Relaxed structures: CaAl2Te4

Biaxial strain was applied to CaAl2Te4 in the (001) plane. Positive strain is tensile. Indices refer to the conventional cell of the ordered crystal (P4/nbm). The atoms and the rest of the lattice relaxed, so that the only stress is the imposed one.

CaAl2Te4 (P4/nbm), relaxed in r2SCAN (our DFT code):
{"group": "P4/nbm", "origin": 2, "cell": {"a": 8.16, "c": 6.733}, "sites": [["Al", "2c", 0.25, 0.75, 0], ["Al", "2d", 0.25, 0.75, 0.5], ["Ca", "2a", 0.25, 0.25, 0], ["Te", "8m", 0.0744, 0.5744, 0.2467]]}

CaAl2Te4 (P4/nbm), relaxed in WC (GPAW):
{"group": "P4/nbm", "origin": 2, "cell": {"a": 7.972, "c": 6.66}, "sites": [["Al", "2c", 0.25, 0.75, 0], ["Al", "2d", 0.25, 0.75, 0.5], ["Ca", "2a", 0.25, 0.25, 0], ["Te", "8m", 0.0684, 0.5684, 0.2476]]}

CaAl2Te4 (P4/nbm), -1% biaxial strain in the (001) plane, relaxed in r2SCAN (our DFT code):
{"group": "P4/nbm", "origin": 2, "cell": {"a": 8.078, "c": 6.757}, "sites": [["Al", "2c", 0.25, 0.75, 0], ["Al", "2d", 0.25, 0.75, 0.5], ["Ca", "2a", 0.25, 0.25, 0], ["Te", "8m", 0.0732, 0.5732, 0.247]]}

CaAl2Te4 (P4/nbm), -1% biaxial strain in the (001) plane, relaxed in PBEsol (our DFT code):
{"group": "P4/nbm", "origin": 2, "cell": {"a": 7.89, "c": 6.684}, "sites": [["Al", "2c", 0.25, 0.75, 0], ["Al", "2d", 0.25, 0.75, 0.5], ["Ca", "2a", 0.25, 0.25, 0], ["Te", "8m", 0.0673, 0.5673, 0.2477]]}

CaAl2Te4 (P4/nbm), -1% biaxial strain in the (001) plane, relaxed in WC (GPAW):
{"group": "P4/nbm", "origin": 2, "cell": {"a": 7.893, "c": 6.686}, "sites": [["Al", "2c", 0.25, 0.75, 0], ["Al", "2d", 0.25, 0.75, 0.5], ["Ca", "2a", 0.25, 0.25, 0], ["Te", "8m", 0.0672, 0.5672, 0.2479]]}

CaAl2Te4 (P4/nbm), -0.5% biaxial strain in the (001) plane, relaxed in r2SCAN (our DFT code):
{"group": "P4/nbm", "origin": 2, "cell": {"a": 8.119, "c": 6.745}, "sites": [["Al", "2c", 0.25, 0.75, 0], ["Al", "2d", 0.25, 0.75, 0.5], ["Ca", "2a", 0.25, 0.25, 0], ["Te", "8m", 0.0738, 0.5738, 0.2468]]}

CaAl2Te4 (P4/nbm), -0.5% biaxial strain in the (001) plane, relaxed in PBEsol (our DFT code):
{"group": "P4/nbm", "origin": 2, "cell": {"a": 7.93, "c": 6.671}, "sites": [["Al", "2c", 0.25, 0.75, 0], ["Al", "2d", 0.25, 0.75, 0.5], ["Ca", "2a", 0.25, 0.25, 0], ["Te", "8m", 0.0679, 0.5679, 0.2476]]}

CaAl2Te4 (P4/nbm), -0.5% biaxial strain in the (001) plane, relaxed in WC (GPAW):
{"group": "P4/nbm", "origin": 2, "cell": {"a": 7.932, "c": 6.673}, "sites": [["Al", "2c", 0.25, 0.75, 0], ["Al", "2d", 0.25, 0.75, 0.5], ["Ca", "2a", 0.25, 0.25, 0], ["Te", "8m", 0.0678, 0.5678, 0.2478]]}

CaAl2Te4 (P4/nbm), +0.5% biaxial strain in the (001) plane, relaxed in r2SCAN (our DFT code):
{"group": "P4/nbm", "origin": 2, "cell": {"a": 8.201, "c": 6.72}, "sites": [["Al", "2c", 0.25, 0.75, 0], ["Al", "2d", 0.25, 0.75, 0.5], ["Ca", "2a", 0.25, 0.25, 0], ["Te", "8m", 0.0749, 0.5749, 0.2466]]}

CaAl2Te4 (P4/nbm), +0.5% biaxial strain in the (001) plane, relaxed in PBEsol (our DFT code):
{"group": "P4/nbm", "origin": 2, "cell": {"a": 8.009, "c": 6.645}, "sites": [["Al", "2c", 0.25, 0.75, 0], ["Al", "2d", 0.25, 0.75, 0.5], ["Ca", "2a", 0.25, 0.25, 0], ["Te", "8m", 0.0691, 0.5691, 0.2473]]}

CaAl2Te4 (P4/nbm), +0.5% biaxial strain in the (001) plane, relaxed in WC (GPAW):
{"group": "P4/nbm", "origin": 2, "cell": {"a": 8.012, "c": 6.647}, "sites": [["Al", "2c", 0.25, 0.75, 0], ["Al", "2d", 0.25, 0.75, 0.5], ["Ca", "2a", 0.25, 0.25, 0], ["Te", "8m", 0.069, 0.569, 0.2475]]}

CaAl2Te4 (P4/nbm), +1% biaxial strain in the (001) plane, relaxed in r2SCAN (our DFT code):
{"group": "P4/nbm", "origin": 2, "cell": {"a": 8.241, "c": 6.708}, "sites": [["Al", "2c", 0.25, 0.75, 0], ["Al", "2d", 0.25, 0.75, 0.5], ["Ca", "2a", 0.25, 0.25, 0], ["Te", "8m", 0.0755, 0.5755, 0.2465]]}

CaAl2Te4 (P4/nbm), +1% biaxial strain in the (001) plane, relaxed in PBEsol (our DFT code):
{"group": "P4/nbm", "origin": 2, "cell": {"a": 8.049, "c": 6.632}, "sites": [["Al", "2c", 0.25, 0.75, 0], ["Al", "2d", 0.25, 0.75, 0.5], ["Ca", "2a", 0.25, 0.25, 0], ["Te", "8m", 0.0697, 0.5697, 0.2472]]}

CaAl2Te4 (P4/nbm), +1% biaxial strain in the (001) plane, relaxed in WC (GPAW):
{"group": "P4/nbm", "origin": 2, "cell": {"a": 8.052, "c": 6.633}, "sites": [["Al", "2c", 0.25, 0.75, 0], ["Al", "2d", 0.25, 0.75, 0.5], ["Ca", "2a", 0.25, 0.25, 0], ["Te", "8m", 0.0695, 0.5695, 0.2473]]}

CaAl2Te4 (P4/nbm), +1% biaxial strain in the (001) plane, other dimensions held, relaxed in r2SCAN (our DFT code):
{"group": "P4/nbm", "origin": 2, "cell": {"a": 8.241, "c": 6.733}, "sites": [["Al", "2c", 0.25, 0.75, 0], ["Al", "2d", 0.25, 0.75, 0.5], ["Ca", "2a", 0.25, 0.25, 0], ["Te", "8m", 0.0757, 0.5757, 0.2464]]}

CaAl2Te4 (P4/nbm), +1% biaxial strain in the (001) plane, other dimensions held, relaxed in PBEsol (our DFT code):
{"group": "P4/nbm", "origin": 2, "cell": {"a": 8.049, "c": 6.658}, "sites": [["Al", "2c", 0.25, 0.75, 0], ["Al", "2d", 0.25, 0.75, 0.5], ["Ca", "2a", 0.25, 0.25, 0], ["Te", "8m", 0.0699, 0.5699, 0.247]]}

CaAl2Te4 (P4/nbm), +1% biaxial strain in the (001) plane, other dimensions held, relaxed in WC (GPAW):
{"group": "P4/nbm", "origin": 2, "cell": {"a": 8.052, "c": 6.66}, "sites": [["Al", "2c", 0.25, 0.75, 0], ["Al", "2d", 0.25, 0.75, 0.5], ["Ca", "2a", 0.25, 0.25, 0], ["Te", "8m", 0.0697, 0.5697, 0.2472]]}
